Relaxed crystal structures

Sc2Zr2C3Cl2 (P-3m1), relaxed in r2SCAN+rVV10:
{"group": "P-3m1", "cell": {"a": 3.363, "c": 14.322}, "sites": [["C", "1a", 0, 0, 0], ["Zr", "2d", "1/3", "2/3", 0.0946], ["C", "2d", "2/3", "1/3", 0.1903], ["Sc", "2c", 0, 0, 0.2761], ["Cl", "2d", "1/3", "2/3", 0.3931]]}

NaSc2Zr2C3Cl2 (R-3m), relaxed in r2SCAN+rVV10:
{"group": "R-3m", "cell": {"a": 3.401, "c": 45.563}, "sites": [["C", "3a", 0, 0, 0], ["Zr", "6c", 0, 0, 0.3047], ["C", "6c", 0, 0, 0.3941], ["Sc", "6c", 0, 0, 0.0835], ["Cl", "6c", 0, 0, 0.2062], ["Na", "3b", 0, 0, 0.5]]}

KSc2Zr2C3Cl2 (R-3m), relaxed in r2SCAN+rVV10:
{"group": "R-3m", "cell": {"a": 3.409, "c": 48.041}, "sites": [["C", "3a", 0, 0, 0], ["Zr", "6c", 0, 0, 0.3061], ["C", "6c", 0, 0, 0.3908], ["Sc", "6c", 0, 0, 0.0793], ["Cl", "6c", 0, 0, 0.2137], ["K", "3b", 0, 0, 0.5]]}

KSc2Zr2C3F2 (R-3m), relaxed in r2SCAN+rVV10:
{"group": "R-3m", "cell": {"a": 3.339, "c": 42.888}, "sites": [["C", "3a", 0, 0, 0], ["Zr", "6c", 0, 0, 0.3026], ["C", "6c", 0, 0, 0.3984], ["Sc", "6c", 0, 0, 0.0898], ["F", "6c", 0, 0, 0.2067], ["K", "3b", 0, 0, 0.5]]}

KSc4Zr6C9F2 (R-3m), relaxed in r2SCAN+rVV10:
{"group": "R-3m", "cell": {"a": 3.326, "c": 91.82}, "sites": [["C", "3a", 0, 0, 0], ["Zr", "6c", 0, 0, 0.3186], ["C", "6c", 0, 0, 0.3629], ["Zr", "6c", 0, 0, 0.0444], ["C", "6c", 0, 0, 0.2742], ["Zr", "6c", 0, 0, 0.4077], ["C", "6c", 0, 0, 0.0885], ["Sc", "6c", 0, 0, 0.2297], ["C", "6c", 0, 0, 0.4527], ["Sc", "6c", 0, 0, 0.1306], ["F", "6c", 0, 0, 0.185], ["K", "3b", 0, 0, 0.5]]}

KSc4Zr4Nb2C9F2 (R-3m), relaxed in r2SCAN+rVV10:
{"group": "R-3m", "cell": {"a": 3.283, "c": 91.011}, "sites": [["C", "3a", 0, 0, 0], ["Zr", "6c", 0, 0, 0.3183], ["C", "6c", 0, 0, 0.3634], ["Zr", "6c", 0, 0, 0.045], ["C", "6c", 0, 0, 0.2732], ["Nb", "6c", 0, 0, 0.4075], ["C", "6c", 0, 0, 0.0875], ["Sc", "6c", 0, 0, 0.2306], ["C", "6c", 0, 0, 0.4519], ["Sc", "6c", 0, 0, 0.1301], ["F", "6c", 0, 0, 0.1853], ["K", "3b", 0, 0, 0.5]]}

KSc4Zr4Nb2C9F2 (R-3m), relaxed in r2SCAN:
{"group": "R-3m", "cell": {"a": 3.293, "c": 91.219}, "sites": [["C", "3a", 0, 0, 0], ["Zr", "6c", 0, 0, 0.3184], ["C", "6c", 0, 0, 0.3634], ["Nb", "6c", 0, 0, 0.0442], ["C", "6c", 0, 0, 0.2761], ["Sc", "6c", 0, 0, 0.406], ["C", "6c", 0, 0, 0.0879], ["Zr", "6c", 0, 0, 0.2319], ["C", "6c", 0, 0, 0.4517], ["Sc", "6c", 0, 0, 0.1299], ["F", "6c", 0, 0, 0.1854], ["K", "3b", 0, 0, 0.5]]}

KSc4Zr4Nb2C9F2 (R3m), relaxed in r2SCAN+rVV10:
{"group": "R3m", "cell": {"a": 3.283, "c": 90.951}, "sites": [["C", "3a", 0, 0, 0], ["Nb", "3a", 0, 0, 0.6807], ["C", "3a", 0, 0, 0.3605], ["Sc", "3a", 0, 0, 0.0426], ["C", "3a", 0, 0, 0.7243], ["Nb", "3a", 0, 0, 0.4044], ["C", "3a", 0, 0, 0.0847], ["Sc", "3a", 0, 0, 0.7665], ["C", "3a", 0, 0, 0.4492], ["Sc", "3a", 0, 0, 0.1272], ["F", "3a", 0, 0, 0.8123], ["K", "3a", 0, 0, 0.4971], ["Zr", "3a", 0, 0, 0.318], ["C", "3a", 0, 0, 0.6366], ["Zr", "3a", 0, 0, 0.9547], ["C", "3a", 0, 0, 0.2732], ["Zr", "3a", 0, 0, 0.5916], ["C", "3a", 0, 0, 0.9096], ["Zr", "3a", 0, 0, 0.2287], ["C", "3a", 0, 0, 0.5456], ["Sc", "3a", 0, 0, 0.867], ["F", "3a", 0, 0, 0.1831]]}
